Relaxed structures from a DFT study of C on O's site next to Hf on Al's site in Al2O3 (R-3c)

They can include metastable forms, forms that only their symmetry keeps from distorting, and reference structures, such as a clean host or a free molecule. Many lattices were held, and may come from another functional. Learned potentials proposed many of the starting structures, and made any amorphous part.

A supercell with the defect (31 Al, 1 C, 1 Hf and 47 O atoms, charge -1), relaxed in r2SCAN:
80
Lattice="4.7596 8.2438 0 9.5191 0 0 4.7596 -2.7479 -8.6642" pbc="T T T"
Al 9.589 -0.017 -8.47
Al 14.246 -0.031 -8.447
Al 11.901 4.124 -8.421
Al 16.662 4.149 -8.44
O 8.001 -0.267 -7.695
O 14.84 1.518 -7.656
O 5.674 -1.414 -7.647
O 10.466 -1.389 -7.594
O 12.617 -0.112 -7.58
O 10.255 1.492 -7.599
O 12.783 2.766 -7.574
O 8.161 2.906 -7.601
O 10.287 4.039 -7.576
O 15 4.015 -7.592
O 12.632 5.567 -7.555
O 17.392 5.627 -7.593
Hf 7.115 1.236 -6.743
Al 11.891 1.376 -6.732
Al 9.515 5.511 -6.739
Al 14.296 5.495 -6.738
Al 11.894 -1.376 -6.254
Al 9.566 2.81 -6.258
Al 7.151 -1.475 -6.178
Al 14.227 2.772 -6.241
O 3.997 -1.518 -5.407
O 8.855 -1.518 -5.414
O 11.165 0.109 -5.418
O 13.308 1.398 -5.403
O 8.749 1.462 -5.371
O 11.185 2.645 -5.408
O 6.34 2.751 -5.388
O 8.788 4.246 -5.403
O 13.537 4.244 -5.398
O 10.954 5.418 -5.405
O 15.748 5.496 -5.416
C 6.438 0.041 -5.338
Al 4.745 -0.009 -4.595
Al 9.51 0.012 -4.565
Al 7.141 4.132 -4.568
Al 11.897 4.107 -4.551
Al 11.897 1.372 -4.093
Al 9.516 5.496 -4.084
Al 14.286 5.502 -4.092
Al 7.076 1.327 -4.035
O 3.293 -0.011 -3.264
O 15.021 6.983 -3.251
O 8.115 0.016 -3.193
O 5.454 1.288 -3.173
O 10.277 1.268 -3.217
O 7.844 2.851 -3.25
O 12.613 2.869 -3.238
O 5.664 4.141 -3.22
O 10.435 4.114 -3.234
O 7.856 5.377 -3.246
O 12.621 5.389 -3.25
O 10.198 6.919 -3.141
Al 9.503 2.748 -2.418
Al 4.736 2.756 -2.403
Al 7.141 6.868 -2.409
Al 11.899 6.88 -2.425
Al 4.76 -0.006 -1.941
Al 9.533 0.002 -1.927
Al 7.125 4.124 -1.938
Al 11.89 4.126 -1.917
O 1.663 -0.122 -1.093
O 6.419 -0.113 -1.081
O 4.034 1.464 -1.112
O 8.785 1.494 -1.089
O 6.229 2.749 -1.075
O 10.981 2.756 -1.061
O 4.031 4.017 -1.08
O 8.769 4.009 -1.116
O 6.41 5.61 -1.085
O 11.183 5.598 -1.052
O 8.58 6.876 -1.073
O 13.369 6.88 -1.104
Al 9.49 5.503 -0.26
Al 2.397 1.342 -0.243
Al 7.148 1.364 -0.237
Al 4.766 5.524 -0.24

A supercell with the defect (31 Al, 1 C, 1 Hf and 47 O atoms, charge -1), relaxed in HSE06:
80
Lattice="4.7596 8.2438 0 9.5191 0 0 4.7596 -2.7479 -8.6642" pbc="T T T"
Al 9.589 -0.017 -8.469
Al 14.246 -0.031 -8.445
Al 11.902 4.124 -8.42
Al 16.662 4.149 -8.44
O 7.999 -0.259 -7.695
O 14.846 1.517 -7.655
O 5.673 -1.413 -7.647
O 10.466 -1.389 -7.594
O 12.617 -0.112 -7.58
O 10.257 1.493 -7.601
O 12.785 2.766 -7.574
O 8.161 2.904 -7.603
O 10.287 4.039 -7.576
O 15 4.015 -7.593
O 12.631 5.569 -7.553
O 17.392 5.627 -7.594
Hf 7.117 1.239 -6.736
Al 11.891 1.375 -6.734
Al 9.514 5.512 -6.74
Al 14.296 5.495 -6.739
Al 11.893 -1.376 -6.253
Al 9.569 2.811 -6.258
Al 7.15 -1.475 -6.172
Al 14.226 2.772 -6.24
O 3.996 -1.52 -5.408
O 8.857 -1.518 -5.412
O 11.165 0.109 -5.418
O 13.306 1.399 -5.404
O 8.749 1.462 -5.377
O 11.186 2.645 -5.408
O 6.341 2.751 -5.391
O 8.788 4.246 -5.403
O 13.537 4.245 -5.398
O 10.953 5.416 -5.403
O 15.748 5.495 -5.416
C 6.439 0.043 -5.336
Al 4.743 -0.011 -4.599
Al 9.509 0.013 -4.568
Al 7.141 4.131 -4.57
Al 11.897 4.106 -4.552
Al 11.896 1.371 -4.092
Al 9.516 5.495 -4.083
Al 14.287 5.503 -4.091
Al 7.073 1.325 -4.029
O 3.294 -0.012 -3.265
O 7.844 2.849 -3.25
O 15.023 6.983 -3.251
O 8.117 0.015 -3.193
O 5.452 1.289 -3.17
O 10.276 1.267 -3.219
O 12.613 2.869 -3.238
O 5.665 4.14 -3.221
O 10.435 4.113 -3.233
O 7.856 5.376 -3.245
O 12.621 5.388 -3.25
O 10.199 6.918 -3.141
Al 9.503 2.747 -2.419
Al 4.735 2.757 -2.403
Al 7.141 6.868 -2.41
Al 11.899 6.879 -2.427
Al 4.76 -0.005 -1.94
Al 9.534 0.002 -1.926
Al 7.125 4.124 -1.937
Al 11.889 4.126 -1.916
O 1.664 -0.122 -1.093
O 6.42 -0.113 -1.082
O 4.034 1.464 -1.11
O 8.785 1.494 -1.09
O 6.229 2.749 -1.074
O 10.979 2.756 -1.061
O 4.031 4.017 -1.082
O 8.769 4.008 -1.115
O 6.41 5.611 -1.085
O 11.183 5.598 -1.053
O 8.58 6.875 -1.073
O 13.37 6.879 -1.105
Al 9.491 5.502 -0.261
Al 2.397 1.344 -0.242
Al 7.148 1.364 -0.238
Al 4.766 5.524 -0.242

A supercell with the defect (31 Al, 1 C, 1 Hf and 47 O atoms, charge -1), relaxed in PBEsol:
80
Lattice="4.7596 8.2438 0 9.5191 0 0 4.7596 -2.7479 -8.6642" pbc="T T T"
Al 9.591 -0.015 -8.468
Al 14.249 -0.031 -8.442
Al 11.901 4.122 -8.42
Al 16.66 4.148 -8.439
O 8.003 -0.272 -7.688
O 14.845 1.519 -7.652
O 5.677 -1.416 -7.648
O 10.467 -1.39 -7.595
O 12.616 -0.112 -7.58
O 10.252 1.494 -7.597
O 12.786 2.765 -7.574
O 8.157 2.906 -7.593
O 10.284 4.037 -7.577
O 14.999 4.013 -7.593
O 12.631 5.566 -7.556
O 17.391 5.628 -7.594
Hf 7.12 1.233 -6.749
Al 11.891 1.376 -6.733
Al 9.513 5.511 -6.74
Al 14.296 5.493 -6.74
Al 11.893 -1.375 -6.252
Al 9.565 2.811 -6.256
Al 7.151 -1.475 -6.18
Al 14.231 2.767 -6.239
O 3.997 -1.519 -5.407
O 8.856 -1.519 -5.415
O 11.161 0.111 -5.418
O 13.308 1.396 -5.402
O 8.74 1.468 -5.367
O 11.186 2.642 -5.408
O 6.346 2.745 -5.387
O 8.788 4.248 -5.402
O 13.539 4.244 -5.399
O 10.951 5.415 -5.407
O 15.748 5.495 -5.416
C 6.442 0.038 -5.335
Al 4.747 -0.01 -4.593
Al 9.504 0.012 -4.568
Al 7.142 4.133 -4.569
Al 11.898 4.106 -4.553
Al 11.896 1.371 -4.091
Al 9.517 5.496 -4.083
Al 14.286 5.502 -4.091
Al 7.077 1.335 -4.042
O 3.293 -0.011 -3.264
O 12.621 5.388 -3.25
O 15.019 6.984 -3.251
O 8.116 0.02 -3.194
O 5.452 1.288 -3.176
O 10.277 1.266 -3.217
O 7.845 2.854 -3.249
O 12.612 2.87 -3.237
O 5.666 4.142 -3.221
O 10.437 4.114 -3.234
O 7.857 5.376 -3.245
O 10.193 6.919 -3.139
Al 9.504 2.747 -2.419
Al 4.737 2.758 -2.406
Al 7.141 6.868 -2.412
Al 11.897 6.883 -2.433
Al 4.759 -0.004 -1.938
Al 9.533 0.002 -1.924
Al 7.127 4.124 -1.936
Al 11.889 4.127 -1.915
O 1.663 -0.125 -1.094
O 6.419 -0.113 -1.084
O 4.035 1.468 -1.111
O 8.786 1.495 -1.09
O 6.229 2.749 -1.077
O 10.981 2.755 -1.058
O 4.032 4.017 -1.078
O 8.773 4.007 -1.113
O 6.411 5.61 -1.085
O 11.183 5.6 -1.053
O 8.578 6.878 -1.073
O 13.366 6.879 -1.104
Al 9.49 5.505 -0.263
Al 2.397 1.34 -0.247
Al 7.148 1.364 -0.241
Al 4.765 5.524 -0.241

A supercell with the defect (31 Al, 1 C, 1 Hf and 47 O atoms, charge -1), relaxed in RPBE:
80
Lattice="4.7596 8.2438 0 9.5191 0 0 4.7596 -2.7479 -8.6642" pbc="T T T"
Al 9.594 -0.016 -8.469
Al 14.246 -0.033 -8.444
Al 11.9 4.122 -8.421
Al 16.659 4.15 -8.44
O 8.011 -0.275 -7.686
O 14.836 1.515 -7.651
O 5.674 -1.412 -7.644
O 10.464 -1.391 -7.595
O 12.617 -0.109 -7.58
O 10.253 1.49 -7.597
O 12.78 2.765 -7.574
O 8.154 2.909 -7.594
O 10.286 4.042 -7.577
O 15.002 4.015 -7.593
O 12.632 5.562 -7.555
O 17.394 5.625 -7.595
Hf 7.117 1.233 -6.754
Al 11.89 1.376 -6.733
Al 9.514 5.512 -6.74
Al 14.295 5.493 -6.74
Al 11.893 -1.375 -6.252
Al 9.566 2.812 -6.255
Al 7.151 -1.473 -6.175
Al 14.228 2.768 -6.238
O 3.997 -1.514 -5.408
O 8.855 -1.515 -5.414
O 11.16 0.107 -5.418
O 13.312 1.396 -5.402
O 8.745 1.469 -5.364
O 11.185 2.646 -5.408
O 6.34 2.748 -5.385
O 8.786 4.246 -5.402
O 13.536 4.242 -5.398
O 10.955 5.416 -5.405
O 15.752 5.494 -5.416
C 6.444 0.036 -5.334
Al 4.752 -0.008 -4.598
Al 9.504 0.012 -4.568
Al 7.142 4.132 -4.569
Al 11.898 4.106 -4.552
Al 11.897 1.369 -4.091
Al 9.517 5.497 -4.084
Al 14.287 5.503 -4.091
Al 7.077 1.331 -4.046
O 3.291 -0.012 -3.265
O 7.846 2.849 -3.25
O 15.023 6.981 -3.251
O 8.113 0.019 -3.195
O 5.455 1.291 -3.179
O 10.28 1.27 -3.215
O 12.614 2.866 -3.237
O 5.661 4.142 -3.219
O 10.433 4.114 -3.233
O 7.859 5.38 -3.245
O 12.623 5.392 -3.25
O 10.198 6.916 -3.142
Al 9.503 2.747 -2.421
Al 4.737 2.757 -2.407
Al 7.141 6.868 -2.412
Al 11.898 6.883 -2.434
Al 4.76 -0.005 -1.942
Al 9.534 0.002 -1.924
Al 7.126 4.124 -1.937
Al 11.889 4.127 -1.915
O 1.661 -0.121 -1.093
O 6.417 -0.11 -1.085
O 4.033 1.463 -1.113
O 8.785 1.491 -1.09
O 6.234 2.749 -1.077
O 10.986 2.756 -1.055
O 4.029 4.02 -1.076
O 8.769 4.011 -1.115
O 6.408 5.607 -1.084
O 8.583 6.878 -1.074
O 13.37 6.879 -1.105
O 11.181 5.595 -1.05
Al 9.489 5.505 -0.264
Al 2.398 1.34 -0.245
Al 7.148 1.363 -0.241
Al 4.765 5.524 -0.241
